Relaxed structures: P-3m1 La2O2S(01-11) on C2/c BiVO4(11-1)

3 cells of La2O2S(01-11) on 3 of BiVO4(11-1), with [1-101] along [3-12]; the film is strained by +4.2% and −1.1% in the plane and −1.0% along its normal. The learned potential PET-MAD placed the film on the substrate, for up to three pairs of terminations. DFT then relaxed up to 6 Å on each side of the interface, with the rest of the substrate held and the rest of the film rigid, and the same atoms of each slab alone.

The strained slab of P-3m1 La2O2S(01-11) alone (36 La, 36 O and 18 S atoms), relaxed in r2SCAN+rVV10:
90
Lattice="7.6757 6.3216 0 -7.6774 6.3216 0 0 0 30.24" pbc="T T F"
O -0.332 0.627 6.78
O -0.332 4.842 6.78
O -0.332 9.057 6.779
La 0.71 2.735 7.264
S 3.048 4.842 7.299
S -4.629 6.949 7.3
La 0.709 6.949 7.264
S 3.048 9.056 7.3
La 0.708 11.163 7.264
La -2.423 4.842 7.664
La 5.253 6.95 7.664
La -2.423 9.057 7.664
O -1.41 2.735 8.384
O -1.41 6.949 8.383
O -1.411 11.162 8.384
O 1.259 2.734 9.574
O 1.258 6.948 9.574
O 1.257 11.162 9.575
La 2.319 4.844 10.277
La -5.357 6.951 10.277
La 2.319 9.058 10.278
S -3.116 4.843 10.497
S 4.56 6.95 10.497
S -3.117 9.057 10.497
La -0.874 2.733 10.68
La -0.875 6.947 10.68
La -0.875 11.162 10.68
O 0.193 0.624 11.367
O 0.193 4.838 11.368
O 0.192 9.052 11.368
O 2.789 4.853 12.679
O -4.888 6.96 12.679
O 2.788 9.067 12.679
La -3.819 4.853 13.404
La 3.857 6.96 13.404
La -3.819 9.067 13.404
S -1.576 2.734 13.57
S -1.576 6.949 13.57
S -1.577 11.163 13.57
La 0.671 0.61 13.738
La 0.67 4.825 13.738
La 0.67 9.039 13.738
O 1.737 2.718 14.465
O 1.737 6.933 14.465
O 1.736 11.147 14.465
O -3.327 4.853 15.774
O 4.349 6.96 15.774
O -3.328 9.067 15.774
La -2.258 2.746 16.499
La 5.418 4.853 16.499
La -2.259 6.96 16.499
S -0.015 0.627 16.664
S -0.016 4.841 16.664
S -0.016 9.056 16.664
La 2.231 2.717 16.832
La -5.446 4.825 16.832
La 2.23 6.932 16.832
O 3.297 4.825 17.56
O -4.38 6.933 17.56
O 3.296 9.04 17.56
O -1.767 2.745 18.868
O -1.767 6.96 18.868
O -1.768 11.174 18.868
La -0.716 0.632 19.54
La -0.717 4.847 19.54
La -0.717 9.061 19.54
S 1.533 2.735 19.723
S 1.532 6.949 19.723
S 1.532 11.164 19.723
La 3.774 4.844 19.945
La -3.903 6.951 19.945
La 3.773 9.059 19.945
O -2.84 4.845 20.638
O 4.836 6.952 20.638
O -2.84 9.059 20.638
O -0.197 0.629 21.829
O -0.198 4.843 21.829
O -0.198 9.058 21.829
La 0.812 2.735 22.545
La 0.812 6.95 22.545
La 0.811 11.164 22.545
S 3.022 4.845 22.915
S -4.655 6.953 22.915
S 3.021 9.06 22.915
La -2.308 4.843 22.952
La 5.369 6.95 22.952
La -2.308 9.057 22.952
O -1.265 2.736 23.43
O -1.266 6.951 23.43
O -1.267 11.165 23.43
